Relaxed structures: AgAlO2

Shear strain was applied to AgAlO2 between [0001] and [11-20]. The strain is the decrease of the right angle between them, in hundredths of a radian. Only the atoms relaxed in the strained cells.

AgAlO2 (R-3m), +1.5% shear strain between [0001] and [11-20], relaxed in r2SCAN (our DFT code):
{"group": "P-1", "cell": {"a": 2.88, "b": 2.88, "c": 6.331, "alpha": 89.58, "beta": 77.28, "gamma": 60.0}, "sites": [["Ag", "1a", 0, 0, 0], ["Al", "1g", 0, 0.5, 0.5], ["O", "2i", 0.2343, 0.8805, 0.6557]]}

AgAlO2 (R-3m), +1.5% shear strain between [0001] and [11-20], relaxed in PBEsol (our DFT code):
{"group": "P-1", "cell": {"a": 2.882, "b": 2.882, "c": 6.297, "alpha": 89.58, "beta": 77.2, "gamma": 60.0}, "sites": [["Ag", "1a", 0, 0, 0], ["Al", "1g", 0, 0.5, 0.5], ["O", "2i", 0.2334, 0.881, 0.657]]}

AgAlO2 (R-3m), +1.5% shear strain between [0001] and [11-20], relaxed in SG4 (VASP):
{"group": "P-1", "cell": {"a": 2.878, "b": 2.878, "c": 6.297, "alpha": 89.58, "beta": 77.21, "gamma": 60.0}, "sites": [["Ag", "1a", 0, 0, 0], ["Al", "1g", 0, 0.5, 0.5], ["O", "2i", 0.2335, 0.8809, 0.657]]}

AgAlO2 (R-3m), +1.5% shear strain between [0001] and [11-20], relaxed in PBEsol+D3 (SIESTA):
{"group": "P-1", "cell": {"a": 2.866, "b": 2.866, "c": 6.315, "alpha": 89.58, "beta": 77.31, "gamma": 60.0}, "sites": [["Ag", "1a", 0, 0, 0], ["Al", "1g", 0, 0.5, 0.5], ["O", "2i", 0.2333, 0.8808, 0.6578]]}

AgAlO2 (R-3m), +3% shear strain between [0001] and [11-20], relaxed in r2SCAN (our DFT code):
{"group": "P-1", "cell": {"a": 2.88, "b": 2.88, "c": 6.311, "alpha": 89.17, "beta": 77.66, "gamma": 60.01}, "sites": [["Ag", "1a", 0, 0, 0], ["Al", "1g", 0, 0.5, 0.5], ["O", "2i", 0.239, 0.8757, 0.6558]]}

AgAlO2 (R-3m), +3% shear strain between [0001] and [11-20], relaxed in PBEsol (our DFT code):
{"group": "P-1", "cell": {"a": 2.882, "b": 2.882, "c": 6.276, "alpha": 89.17, "beta": 77.58, "gamma": 60.01}, "sites": [["Ag", "1a", 0, 0, 0], ["Al", "1g", 0, 0.5, 0.5], ["O", "2i", 0.238, 0.8762, 0.6571]]}

AgAlO2 (R-3m), +3% shear strain between [0001] and [11-20], relaxed in SG4 (VASP):
{"group": "P-1", "cell": {"a": 2.878, "b": 2.878, "c": 6.276, "alpha": 89.17, "beta": 77.6, "gamma": 60.01}, "sites": [["Ag", "1a", 0, 0, 0], ["Al", "1g", 0, 0.5, 0.5], ["O", "2i", 0.2383, 0.8761, 0.6571]]}

AgAlO2 (R-3m), +3% shear strain between [0001] and [11-20], relaxed in PBEsol+D3 (SIESTA):
{"group": "P-1", "cell": {"a": 2.866, "b": 2.866, "c": 6.295, "alpha": 89.17, "beta": 77.7, "gamma": 60.01}, "sites": [["Ag", "1a", 0, 0, 0], ["Al", "1g", 0, 0.5, 0.5], ["O", "2i", 0.2383, 0.8757, 0.6579]]}

AgAlO2 (R-3m), +4.5% shear strain between [0001] and [11-20], relaxed in r2SCAN (our DFT code):
{"group": "P-1", "cell": {"a": 2.88, "b": 2.88, "c": 6.291, "alpha": 88.75, "beta": 78.05, "gamma": 60.01}, "sites": [["Ag", "1a", 0, 0, 0], ["Al", "1g", 0, 0.5, 0.5], ["O", "2i", 0.2437, 0.8709, 0.6559]]}

AgAlO2 (R-3m), +4.5% shear strain between [0001] and [11-20], relaxed in PBEsol (our DFT code):
{"group": "P-1", "cell": {"a": 2.882, "b": 2.882, "c": 6.256, "alpha": 88.75, "beta": 77.97, "gamma": 60.01}, "sites": [["Ag", "1a", 0, 0, 0], ["Al", "1g", 0, 0.5, 0.5], ["O", "2i", 0.2427, 0.8715, 0.6572]]}

AgAlO2 (R-3m), +4.5% shear strain between [0001] and [11-20], relaxed in SG4 (VASP):
{"group": "P-1", "cell": {"a": 2.879, "b": 2.879, "c": 6.256, "alpha": 88.75, "beta": 77.99, "gamma": 60.01}, "sites": [["Ag", "1a", 0, 0, 0], ["Al", "1g", 0, 0.5, 0.5], ["O", "2i", 0.243, 0.8713, 0.6572]]}

AgAlO2 (R-3m), +4.5% shear strain between [0001] and [11-20], relaxed in PBEsol+D3 (SIESTA):
{"group": "P-1", "cell": {"a": 2.866, "b": 2.866, "c": 6.275, "alpha": 88.75, "beta": 78.08, "gamma": 60.01}, "sites": [["Ag", "1a", 0, 0, 0], ["Al", "1g", 0, 0.5, 0.5], ["O", "2i", 0.2434, 0.8705, 0.658]]}
